Relaxed structures: amorphous SiO2/HfO2 with an oxide layer of 75% Ti and 25% Ra

Each slab has the added oxide between SiO2 below and HfO2 above. Learned potentials melted, quenched and relaxed it. DFT then relaxed only its middle, for up to 12 steps.

A slab (Hf24O110Ra2Si24Ti6), relaxed in r2SCAN:
166
Lattice="10.5 0 0 0 10.5 0 0 0 30" pbc="T T F"
O 2.502 4.258 5.476
O 5.231 5.897 5.699
O 10.445 3.09 5.895
Si 3.899 4.96 6.126
O 7.493 2.953 6.32
O 7.966 6.501 6.355
Si 1.437 3.488 6.489
O 4.702 3.563 6.454
Si 9.06 3.06 6.835
Si 6.396 6.218 6.843
O 0.376 6.528 6.868
O 3.147 6.063 7.099
O 2.119 2.193 7.154
Si 6.14 3.351 7.203
Si 9.309 6.097 7.238
O 9.16 4.525 7.48
O 5.918 7.503 7.698
O 1.319 4.409 7.849
O 6.425 4.864 7.78
Si 1.668 5.991 7.789
O 9.197 1.808 7.869
O 5.834 2.175 8.272
O 5.696 10.062 8.437
O 3.481 0.656 8.518
Si 2.323 1.757 8.706
O 9.209 6.753 8.686
Si 5.029 0.92 8.937
Si 6.169 8.598 8.858
O 7.749 8.847 9.049
O 0.892 1.212 9.228
O 1.892 6.64 9.268
Si 9.854 1.72 9.351
O 2.958 2.805 9.785
Si 8.68 7.754 9.818
O 8.998 0.598 10.109
O 5.395 8.106 10.148
O 9.76 3.076 10.254
O 5.046 1.259 10.52
O 9.835 8.642 10.54
Si 1.617 6.206 10.842
O 7.834 6.886 10.918
Si 3.867 2.247 11.038
O 0.263 5.35 10.954
Si 9.596 10.106 11.223
Si 9.927 4.077 11.517
O 4.572 3.521 11.723
O 2.646 5.232 11.652
O 1.552 7.592 11.679
Si 5.206 7.844 11.706
O 0.411 0.359 11.783
O 2.906 1.316 11.93
O 4.931 6.252 11.858
O 8.586 4.754 12.083
O 3.895 8.669 12.114
Si 4.092 4.955 12.317
Si 7.972 6.205 12.418
O 8.518 9.967 12.399
O 6.378 8.455 12.607
Si 1.68 0.65 12.732
O 10.457 3.287 12.836
Si 2.486 8.325 12.765
O 8.699 7.433 13.269
Si 7.791 8.85 13.317
O 6.785 5.825 13.44
O 1.95 9.7 13.375
O 4.213 4.653 13.944
O 1.464 1.615 13.979
O 2.665 7.363 14.038
Si 0.509 2.869 14.314
O 7.629 9.393 14.783
O 1.319 4.134 14.931
Ti 6.033 4.989 14.917
O 7.27 3.927 15.342
O 10.073 2.171 15.484
O 3.616 2.125 15.643
Si 2.189 7.248 15.56
Ti 3.407 3.971 15.661
O 0.636 6.868 15.762
Ra 7.242 1.298 15.945
O 5.732 6.45 16.034
O 2.975 5.934 16.119
Ra 8.366 7.4 16.327
O 4.918 4.127 16.557
O 2.805 8.359 16.595
Ti 0.885 5.185 16.668
Ti 0.116 1.164 17.011
O 9.69 4.819 17.011
O 1.941 0.515 17.087
Ti 4.502 7.294 17.106
O 9.627 10.219 17.09
O 2.142 3.715 17.232
O 5.734 8.588 17.157
Ti 3.564 1.53 17.337
O 5.045 0.611 17.522
O 9.781 2.171 18.293
O 1.273 5.953 18.361
O 7.389 5.592 18.605
O 4.185 5.848 18.564
Hf 2.125 9.416 18.558
O 7.546 0.313 18.712
O 7.276 3.055 18.662
O 0.361 8.33 18.69
O 4.059 3.005 18.777
Hf 9.031 4.215 18.816
O 3.967 8.402 18.827
O 7.669 8.344 18.886
Hf 5.905 9.578 18.919
Hf 5.751 4.436 18.965
Hf 2.372 4.375 19.187
Hf 9.305 9.732 19.226
O 0.686 0.265 19.311
O 3.225 0.448 19.309
O 0.5 3.847 19.476
O 9.359 5.86 20.114
Hf 0.599 6.982 20.213
Hf 7.438 1.716 20.253
Hf 0.255 1.979 20.299
Hf 7.569 6.918 20.284
Hf 4.046 7.047 20.348
O 5.732 0.557 20.448
Hf 4.128 1.763 20.414
O 5.76 5.801 20.522
O 2.386 5.807 20.639
O 2.194 8.395 20.645
O 9.136 0.636 20.68
O 9.006 3.146 20.744
O 5.738 3.157 20.732
O 5.767 8.353 20.701
O 2.289 2.821 20.75
O 9.323 8.324 20.803
O 0.478 1.949 22.424
O 3.975 1.949 22.424
O 7.477 1.952 22.423
O 0.479 7.199 22.426
O 3.976 7.199 22.427
O 7.48 7.2 22.426
O 0.483 4.476 22.62
O 3.982 4.476 22.62
O 7.483 4.478 22.618
O 0.482 9.725 22.62
O 3.981 9.725 22.62
O 7.482 9.726 22.617
Hf 2.232 3.361 22.91
Hf 5.732 3.362 22.907
Hf 9.232 3.363 22.908
Hf 2.231 8.611 22.912
Hf 5.731 8.613 22.909
Hf 9.231 8.612 22.91
Hf 0.482 0.698 24.008
Hf 3.982 0.698 24.008
Hf 7.482 0.699 24.006
Hf 0.484 5.947 24.01
Hf 3.984 5.946 24.01
Hf 7.483 5.947 24.009
O 2.228 1.991 24.383
O 5.729 1.992 24.379
O 9.229 1.992 24.379
O 2.235 4.799 24.435
O 5.734 4.801 24.434
O 9.233 4.801 24.433
O 2.229 7.241 24.385
O 5.729 7.242 24.382
O 9.232 7.242 24.383
O 2.232 10.05 24.434
O 5.733 10.051 24.433
O 9.232 10.05 24.433

A slab (Hf24O110Ra2Si24Ti6), relaxed in r2SCAN:
166
Lattice="10.5 0 0 0 10.5 0 0 0 29" pbc="T T F"
O 4.016 4.548 5.275
O 9.2 5.596 5.347
O 1.372 5.433 5.394
O 5.059 8.904 5.355
O 6.581 5.103 5.481
O 3.246 7.139 5.454
O 7.426 7.683 5.52
O 5.934 2.507 5.638
O 7.062 10.428 5.593
O 8.515 2.015 5.742
O 2.529 9.743 5.733
O 0.161 3.307 5.915
Si 5.436 4.038 5.946
Si 2.9 5.617 5.862
Si 7.759 6.128 5.929
O 0.315 0.647 6.045
Si 3.629 8.592 6.026
Si 6.535 8.962 6.022
Si 0.003 4.905 6.068
Si 7.073 1.446 6.172
Si 9.963 1.967 6.444
Si 1.467 10.311 6.818
O 2.956 5.472 7.487
O 7.894 6.068 7.54
O 0.84 8.974 7.536
O 5.168 4.098 7.561
O 10.377 5.223 7.667
O 3.792 8.636 7.662
O 6.391 8.9 7.661
O 7.075 1.338 7.791
O 2.117 0.875 7.891
O 5.305 6.587 8.021
O 9.82 1.981 8.065
Si 4.356 5.309 8.286
O 4.625 1.343 8.37
Si 5.158 8.145 8.403
Si 9.157 5.873 8.52
Si 6.1 1.792 9.008
O 9.701 7.383 8.999
Si 0.318 8.573 9.025
Si 3.263 0.885 9.136
Si 10.454 1.154 9.267
O 6.531 3.282 9.545
O 10.18 10.11 9.454
O 8.725 4.868 9.683
O 4.115 4.784 9.761
O 3.159 10.027 9.901
O 1.536 8.218 9.961
O 4.763 8.215 9.964
O 2.891 2.082 10.158
O 6.369 0.813 10.29
Si 7.364 4.374 10.448
O 0.366 2.083 10.452
Si 3.116 8.38 10.543
O 6.656 5.746 10.945
O 3.039 6.72 11.028
O 1.872 4.278 11.08
Si 3.272 5.165 11.095
Si 1.772 2.664 11.172
O 7.91 3.48 11.679
Si 6.11 0.875 11.883
O 3.15 8.881 12.095
O 8.007 8.554 12.154
O 5.237 2.139 12.308
Ti 6.832 7.101 12.293
O 4.08 4.628 12.401
O 5.525 10.009 12.436
O 7.608 1.016 12.682
O 1.768 2.15 12.68
O 10.344 10.417 12.775
Si 7.968 2.649 13.041
Si 4.319 9.174 13.12
Ti 8.844 9.778 13.256
O 7.544 6.198 13.492
O 5.22 7.778 13.473
Ti 4.993 3.521 13.558
O 9.421 2.715 13.663
O 6.869 3.164 14.108
Hf 0.587 1.618 14.203
O 3.598 9.961 14.309
O 5.193 5.097 14.741
O 9.114 8.503 14.691
O 4.047 2.915 14.968
Ra 9.706 5.471 15.064
O 9.494 0.388 15.161
Ti 5.387 6.907 15.247
O 0.667 3.17 15.449
O 1.59 0.871 15.85
Si 9.781 9.43 15.858
O 4.327 8.243 16.015
Hf 2.689 9.645 16.042
O 6.964 7.07 16.074
Ti 4.257 4.296 16.246
O 0.736 8.78 16.201
Ra 7.798 2.177 16.685
O 4.333 6.047 16.751
O 8.964 9.371 17.296
Hf 0.864 2.481 17.351
O 3.626 0.043 17.487
O 2.797 3.627 17.471
O 5.485 3.77 17.485
O 9.764 3.919 17.52
O 1.6 5.957 17.482
Hf 7.681 7.804 17.836
O 6.062 9.012 17.834
O 5.818 1.255 17.876
O 10.031 1.172 17.989
O 9.44 6.677 18.049
O 2.509 8.381 17.997
Hf 4.497 7.677 18.077
Hf 4.058 2.006 18.286
Ti 0.845 7.347 18.25
O 2.05 1.431 18.735
O 6.391 6.548 18.67
Hf 2.414 4.936 19.218
Hf 9.621 4.902 19.204
Hf 5.819 4.801 19.297
Hf 2.609 10.088 19.318
Hf 9.352 10.317 19.273
Hf 6.046 10.405 19.329
O 4.037 6.084 19.352
O 7.774 0.911 19.555
O 0.758 3.689 19.64
O 7.746 4.124 19.59
O 0.679 9.167 19.617
O 7.894 8.795 19.695
O 4.156 3.571 19.756
O 0.867 6.336 19.769
O 4.319 8.856 19.779
O 4.282 0.867 19.892
O 2.503 4.803 21.399
O 6.005 4.804 21.398
O 9.504 4.803 21.397
O 2.502 10.055 21.41
O 6.005 10.054 21.408
O 9.502 10.055 21.413
O 2.504 2.274 21.597
O 6.001 2.275 21.598
O 9.502 2.276 21.599
O 2.503 7.529 21.602
O 6.002 7.528 21.602
O 9.503 7.528 21.603
Hf 0.753 3.389 21.88
Hf 4.253 3.388 21.882
Hf 7.752 3.39 21.88
Hf 0.753 8.642 21.895
Hf 4.254 8.641 21.892
Hf 7.753 8.642 21.893
Hf 2.503 0.805 22.992
Hf 6.002 0.803 22.991
Hf 9.501 0.807 22.994
Hf 9.502 6.049 22.985
Hf 2.502 6.05 22.985
Hf 6.002 6.051 22.985
O 4.251 1.949 23.413
O 0.753 1.951 23.409
O 7.75 1.951 23.41
O 0.752 4.754 23.355
O 4.254 4.754 23.355
O 7.755 4.755 23.355
O 0.753 7.195 23.413
O 4.251 7.195 23.414
O 7.75 7.195 23.413
O 0.754 10.009 23.369
O 4.257 10.007 23.366
O 7.751 10.008 23.369

A slab (Hf24O110Ra2Si24Ti6), relaxed in r2SCAN:
166
Lattice="10.5 0 0 0 10.5 0 0 0 29" pbc="T T F"
O 6.726 3.791 5.086
O 4.233 2.712 5.156
O 1.91 1.123 5.545
O 9.252 4.657 5.582
Si 5.255 3.833 5.771
O 4.84 5.424 5.75
O 0.233 6.815 5.899
O 0.331 9.541 5.921
Si 3.357 1.663 6.072
Si 7.985 3.82 6.114
O 4.16 0.255 6.3
O 8.288 2.269 6.433
O 8.543 8.26 6.375
Si 10.364 5.351 6.538
Si 10.164 8.204 6.534
Si 1.011 0.326 6.647
O 1.026 4.237 6.68
O 6.202 9.382 6.774
O 4.175 7.852 6.906
Si 4.406 6.244 7.116
Si 4.647 9.438 7.153
O 10.489 1.35 7.352
O 2.946 2.609 7.353
O 5.408 3.419 7.368
Si 7.622 9.087 7.428
O 7.623 4.59 7.504
O 3.037 5.492 7.506
Si 8.918 1.454 7.671
Si 2.288 4.052 7.682
O 8.337 10.475 7.764
O 1.908 10.267 7.871
O 9.9 5.67 8.07
O 10.433 8.205 8.148
O 5.475 5.844 8.324
Si 6.268 4.406 8.357
O 4.267 9.809 8.694
O 7.386 8.302 8.813
O 8.599 2.178 9.068
Si 10.288 6.881 9.076
Si 2.791 10.257 9.228
O 1.979 4.044 9.272
O 2.772 1.209 9.937
O 6.461 3.908 9.856
O 1.074 6.561 9.987
O 9.035 6.977 10.137
Si 7.63 7.773 10.289
O 2.402 9.203 10.43
Si 8.731 1.824 10.647
Ti 2.131 5.226 10.627
O 6.297 6.985 10.714
O 3.883 5.789 10.798
O 9.489 0.371 10.878
O 4.649 2.563 11.128
O 7.194 1.706 11.155
Si 6.192 2.997 11.179
Si 3.461 1.518 11.39
O 9.407 3.099 11.388
O 7.818 8.936 11.431
Si 4.935 6.748 11.534
O 1.275 4.173 11.843
O 4.109 0.097 11.87
Si 3.127 9.306 11.906
Si 9.161 9.662 11.948
O 4.197 8.092 12.124
O 10.183 8.356 12.259
Si 10.256 4.018 12.421
O 2.408 1.914 12.516
O 6.532 3.81 12.517
O 9.723 5.61 12.534
O 1.744 6.55 12.659
Si 0.134 6.918 12.859
O 5.431 6.184 12.971
O 2.044 9.444 13.102
O 9.3 10.41 13.377
O 3.845 3.928 13.6
O 10.429 3.354 13.864
Ti 5.487 4.327 13.951
Ti 0.588 10.136 14.058
Hf 2.074 2.995 14.163
Si 1.989 6.321 14.339
O 0.428 6.986 14.529
Ti 5.039 7.27 14.483
O 1.039 1.189 14.836
O 3.225 7.212 14.817
O 1.873 4.867 14.917
O 5.909 3.065 15.158
O 5.89 5.917 15.323
O 6.065 8.513 15.253
O 0.072 9.305 15.494
O 2.98 2.285 15.955
Ra 7.921 0.178 16.061
O 8.62 6.95 16.227
Ra 8.503 4.094 16.26
Ti 4.757 2.786 16.738
Hf 10.393 7.635 16.682
Ti 1.347 1.298 16.793
Hf 6.725 7.296 16.88
O 9.938 1.74 17.136
O 4.61 4.46 17.127
O 6.547 2.091 17.319
O 1.753 10.25 17.439
O 1.346 6.596 17.456
O 4.89 7.287 17.663
O 6.893 5.642 18.102
O 7.005 8.913 18.138
O 9.936 8.92 18.137
O 1.461 2.314 18.341
O 4.404 2.186 18.546
O 9.687 5.486 18.527
Hf 4.744 5.509 18.846
O 8.156 0.752 19.198
Hf 9.866 2.073 19.168
Hf 1.083 5.677 19.245
O 3.223 8.379 19.16
Hf 5.09 8.839 19.214
Hf 6.489 2.04 19.313
O 8.264 3.319 19.266
O 2.957 4.716 19.307
Hf 1.602 9.374 19.366
Hf 8.685 9.263 19.636
Hf 8.061 5.462 19.697
Hf 2.814 2.369 19.752
O 2.711 0.453 19.906
O 5.623 0.238 19.969
O 10.487 0.225 20.014
O 5.736 4.003 19.964
O 8.346 7.378 20.015
O 0.678 7.477 20.041
O 0.414 3.739 20.053
O 5.508 7.137 20.075
O 1.717 2.116 21.627
O 6.966 2.118 21.626
O 1.714 5.606 21.628
O 6.965 5.608 21.628
O 1.712 9.107 21.625
O 6.962 9.112 21.623
O 4.439 2.108 21.827
O 9.688 2.11 21.821
O 4.437 5.606 21.828
O 9.687 5.609 21.824
O 4.434 9.104 21.821
O 9.686 9.11 21.815
Hf 0.3 0.36 22.107
Hf 5.548 0.356 22.108
Hf 0.303 3.859 22.111
Hf 5.553 3.858 22.115
Hf 0.299 7.359 22.108
Hf 5.548 7.356 22.111
Hf 2.964 2.106 23.214
Hf 8.215 2.108 23.211
Hf 2.963 5.604 23.216
Hf 8.214 5.609 23.213
Hf 2.962 9.102 23.212
Hf 8.214 9.108 23.207
O 1.666 0.36 23.581
O 4.107 0.351 23.634
O 6.917 0.362 23.58
O 9.359 0.356 23.632
O 1.67 3.859 23.589
O 4.112 3.854 23.64
O 6.92 3.861 23.59
O 9.362 3.857 23.634
O 1.666 7.356 23.584
O 4.107 7.356 23.639
O 6.918 7.363 23.582
O 9.359 7.362 23.633

A slab (Hf24O110Ra2Si24Ti6), relaxed in r2SCAN:
166
Lattice="10.5 0 0 0 10.5 0 0 0 30" pbc="T T F"
O 2.177 1.953 5.363
O 4.917 3.121 5.625
O 10.025 1.533 5.781
O 7.594 2.522 5.877
O 1.139 9.95 5.883
O 7.888 10.375 6.01
Si 1.027 1.058 6.141
Si 3.613 2.255 6.136
O 4.228 0.771 6.31
Si 8.544 1.323 6.426
O 7.317 7.693 6.407
Si 6.32 3.353 6.462
O 6.665 4.953 6.469
O 0.892 7.412 6.622
O 9.104 5.886 6.742
O 3.289 8.769 6.761
Si 1.653 8.799 6.93
O 0.946 4.78 6.964
Si 7.544 6.204 7.049
Si 7.343 9.203 7.01
Si 0.102 6.146 7.271
Si 4.272 9.977 7.279
O 3.107 3.1 7.436
O 5.803 9.532 7.402
O 1.308 1.248 7.747
O 6.145 2.661 7.94
Si 2.081 4.221 7.971
O 8.712 1.345 8.07
O 3.034 5.487 8.327
O 8.376 9.32 8.29
O 1.35 9.315 8.472
O 7.179 6.339 8.628
O 3.615 0.023 8.664
Si 2.012 0.276 8.858
O 10.498 6.438 8.851
Si 8.544 0.18 9.194
O 5.17 4.728 9.177
Si 5.928 3.306 9.391
O 1.459 3.801 9.445
Si 3.951 5.674 9.623
O 7.358 3.858 9.894
O 4.076 7.259 9.886
O 7.191 0.438 10.014
Si 7.26 5.493 10.095
O 1.909 0.905 10.313
O 9.727 0.258 10.351
O 5.125 2.347 10.397
Si 10.117 6.495 10.394
O 8.726 5.787 10.696
O 5.233 9.394 10.776
Si 1.718 4.449 10.929
O 9.893 8.034 10.882
O 3.279 4.965 10.952
O 0.8 5.754 11.192
Si 4.2 8.224 11.198
O 6.192 5.814 11.274
Si 6.504 10.203 11.271
O 2.893 9.188 11.461
Si 2.588 0.262 11.644
O 7.451 8.99 11.793
Si 10.173 0.517 11.895
Si 5.061 2.111 12.018
O 1.454 3.406 12.125
Si 8.908 8.41 12.108
O 6.172 0.898 12.339
O 3.66 1.263 12.277
O 9.815 1.986 12.434
O 1.195 0.172 12.514
O 4.478 7.342 12.494
O 5.239 3.499 12.793
O 9.582 9.751 12.794
Ti 5.078 5.545 12.877
O 8.934 7.192 13.141
Si 0.387 2.96 13.274
O 1.386 7.475 13.824
O 3.524 5.382 13.938
O 10.256 4.234 14.053
O 6.297 6.078 14.169
Hf 0.766 9.291 14.315
O 1.063 2.006 14.39
Ti 7.919 6.761 14.591
Ti 2.342 6.357 14.877
O 7.899 8.364 15.327
O 2.329 9.924 15.275
O 9.891 10.483 15.331
Ti 10.073 4.44 15.936
O 8.567 5.599 15.922
O 3.266 7.491 15.926
Ti 0.355 1.486 16.021
O 9.482 2.684 16.115
O 1.152 5.472 16.21
O 0.383 8.335 16.165
Ra 5.565 9.189 16.298
Ra 6.575 2.756 16.787
O 1.523 2.743 16.918
O 4.221 4.045 16.995
Hf 2.091 8.899 17.008
Hf 9.11 9.243 16.971
O 0.832 0.201 17.441
O 7.9 0.3 17.364
O 4.276 1.39 17.62
Ti 3.051 2.853 17.814
O 7.701 7.903 17.813
O 9.775 4.623 17.937
O 6.406 5.068 18.206
Hf 8.184 6.006 18.155
O 5.12 7.491 18.192
Hf 4.451 5.637 18.312
O 2.376 7.158 18.302
Hf 1.005 5.596 18.442
O 10.028 7.155 18.392
O 2.837 9.703 18.765
O 2.659 4.502 18.854
O 9.582 9.705 18.969
O 6.019 9.852 18.962
Hf 7.819 0.342 19.49
Hf 0.795 0.445 19.493
Hf 4.422 0.492 19.473
O 2.57 1.825 19.558
O 6.213 1.808 19.628
O 9.657 1.653 19.679
Hf 6.041 8.017 19.994
O 8.027 6.367 20.168
Hf 2.691 7.987 20.179
Hf 9.618 7.99 20.187
O 0.923 6.318 20.34
O 4.391 6.29 20.275
O 0.954 9.04 20.436
O 7.814 8.999 20.525
O 4.381 8.991 20.633
O 0.887 3.657 21.167
O 4.424 3.654 21.16
O 7.927 3.673 21.163
O 4.361 1.151 21.418
O 0.957 1.136 21.457
O 7.9 1.133 21.457
Hf 9.649 2.634 21.601
Hf 2.65 2.688 21.617
Hf 6.184 2.661 21.593
O 2.649 7.087 22.035
O 6.151 7.086 22.029
O 9.663 7.083 22.033
Hf 0.921 5.549 22.233
Hf 4.421 5.553 22.231
Hf 7.925 5.55 22.231
O 2.67 4.564 22.73
O 6.171 4.566 22.728
O 9.669 4.56 22.738
O 2.654 9.657 22.711
O 6.159 9.659 22.699
O 9.654 9.653 22.714
Hf 4.401 0.258 23.248
Hf 0.899 0.256 23.258
Hf 7.902 0.258 23.26
O 2.659 1.594 23.413
O 6.158 1.594 23.416
O 9.661 1.59 23.431
Hf 2.656 7.989 23.84
Hf 6.157 7.994 23.835
Hf 9.66 7.986 23.841
O 0.911 6.735 23.978
O 4.41 6.739 23.972
O 7.91 6.741 23.969
O 0.906 9.176 24.56
O 4.412 9.18 24.551
O 7.9 9.179 24.56

A slab (Hf24O110Ra2Si24Ti6), relaxed in r2SCAN:
166
Lattice="10.5 0 0 0 10.5 0 0 0 29" pbc="T T F"
O 7.251 0.693 5.189
O 0.292 7.362 5.22
O 4.544 0.043 5.273
O 1.915 9.595 5.345
O 9.718 9.804 5.305
O 3.735 7.748 5.415
O 0.119 4.393 5.638
O 5.562 2.706 5.663
Si 5.759 1.071 5.826
Si 0.486 8.895 5.79
Si 3.477 9.357 5.795
Si 8.717 0.44 5.921
O 9.642 1.796 5.92
O 4.323 5.068 5.92
Si 0.344 5.976 6.117
Si 3.5 6.407 6.376
Si 5.507 4.121 6.535
Si 10.071 3.192 6.632
O 1.92 6.02 6.594
O 6.832 5.11 6.667
O 9.479 6.137 7.046
O 5.866 0.78 7.423
O 8.721 3.647 7.397
O 0.529 8.757 7.424
O 3.595 9.379 7.424
O 8.28 10.356 7.393
Si 8.234 5.179 7.534
O 0.654 3.058 7.848
O 4.152 6.838 7.803
O 6.113 8.684 7.809
O 5.189 3.599 8.043
Si 6.819 10.139 8.076
Si 4.563 8.34 8.228
O 0.574 0.648 8.42
O 2.939 2.136 8.513
Si 1.355 2.01 8.787
Si 0.458 9.596 8.796
Si 4.101 3.102 9.145
O 7.877 5.437 9.072
O 9.567 9.389 9.586
O 7.119 10.335 9.666
O 4.505 8.615 9.816
O 1.579 9.12 9.883
O 3.468 4.337 9.985
O 4.766 2.119 10.28
O 0.937 2.361 10.284
Si 8.52 10.235 10.501
Si 8.398 5.147 10.571
O 9.371 3.87 10.74
O 9.067 1.232 10.822
O 9.137 6.512 10.997
Si 10.066 2.474 11.134
Si 4.535 8.259 11.398
O 7.097 4.833 11.471
O 4.681 6.67 11.547
Si 1.633 9.161 11.508
Ti 3.722 5.123 11.671
Si 4.326 2.192 11.829
O 8.408 9.339 11.849
O 3.107 8.742 12.013
O 1.348 0.145 12.063
O 2.779 2.354 12.218
Ti 9.3 7.774 12.264
O 0.593 8.195 12.284
O 5.669 9.03 12.276
O 4.989 3.634 12.361
O 4.896 0.961 12.611
O 0.167 2.417 12.652
O 2.417 5.3 12.688
Si 6.572 4.095 12.792
Si 1.533 1.513 12.928
O 7.456 2.76 13.112
Si 5.524 10.215 13.387
O 8.785 6.859 13.695
O 6.359 5.053 14.019
O 6.866 0.364 14.058
O 1.771 1.311 14.471
Si 7.456 1.862 14.496
O 4.603 9.712 14.605
O 8.839 1.291 15.133
Ra 1.64 4.123 15.107
O 9.683 8.899 15.232
Ra 1.841 9.048 15.17
Ti 8.758 7.119 15.514
O 6.649 2.772 15.567
O 4.213 4.376 15.596
O 7.288 8.541 15.565
Ti 5.899 4.519 15.773
Ti 8.481 10.078 15.878
O 10.349 6.318 16.035
O 3.931 7.443 16.131
O 7.333 6.024 16.198
Hf 5.414 8.837 16.232
O 6.898 0.078 16.932
O 9.396 10.2 17.605
O 4.588 9.982 17.698
O 1.865 2.434 17.765
O 5.552 5.003 17.79
O 1.935 5.194 17.76
O 8.854 7.626 17.762
O 1.817 7.697 17.806
Hf 3.578 6.577 17.936
O 1.831 10.429 17.9
O 5.365 2.132 18.02
O 8.801 2.182 18.011
O 5.591 7.616 17.952
O 8.953 5.081 18.093
Hf 0.127 6.438 18.103
Hf 0.182 1.241 18.27
Hf 3.525 1.208 18.288
Ti 7.091 1.367 18.26
Hf 7.242 6.367 18.255
Hf 8.916 9.063 19.322
Hf 5.343 3.793 19.428
Hf 1.91 3.918 19.371
Hf 1.862 9.035 19.39
Hf 5.369 9.044 19.445
Hf 8.874 3.72 19.488
O 3.63 7.939 19.528
O 0.092 7.966 19.596
O 7.087 0.054 19.654
O 0.183 2.717 19.66
O 3.57 2.697 19.682
O 7.085 2.721 19.715
O 7.213 8.004 19.699
O 3.678 5.239 19.759
O 0.103 0.018 19.869
O 3.619 0.004 19.915
O 7.083 5.207 19.913
O 0.275 5.258 19.852
O 1.889 4.116 21.526
O 5.389 4.114 21.524
O 8.886 4.116 21.527
O 1.891 9.366 21.523
O 5.388 9.363 21.524
O 8.886 9.366 21.521
O 1.889 1.393 21.719
O 5.388 1.39 21.719
O 8.888 1.392 21.718
O 1.888 6.641 21.717
O 5.388 6.638 21.718
O 8.887 6.641 21.718
Hf 0.138 0.278 22.006
Hf 3.638 0.275 22.01
Hf 7.138 0.275 22.009
Hf 0.137 5.526 22.01
Hf 3.637 5.525 22.007
Hf 7.137 5.525 22.009
Hf 1.89 2.861 23.11
Hf 5.389 2.86 23.108
Hf 8.888 2.861 23.109
Hf 1.889 8.111 23.106
Hf 5.388 8.109 23.108
Hf 8.888 8.111 23.105
O 0.138 1.713 23.534
O 3.638 1.711 23.536
O 7.139 1.711 23.535
O 0.138 4.154 23.482
O 3.639 4.152 23.48
O 7.136 4.152 23.482
O 0.138 6.964 23.533
O 3.637 6.961 23.532
O 7.138 6.961 23.534
O 0.137 9.404 23.475
O 3.637 9.402 23.482
O 7.139 9.402 23.48
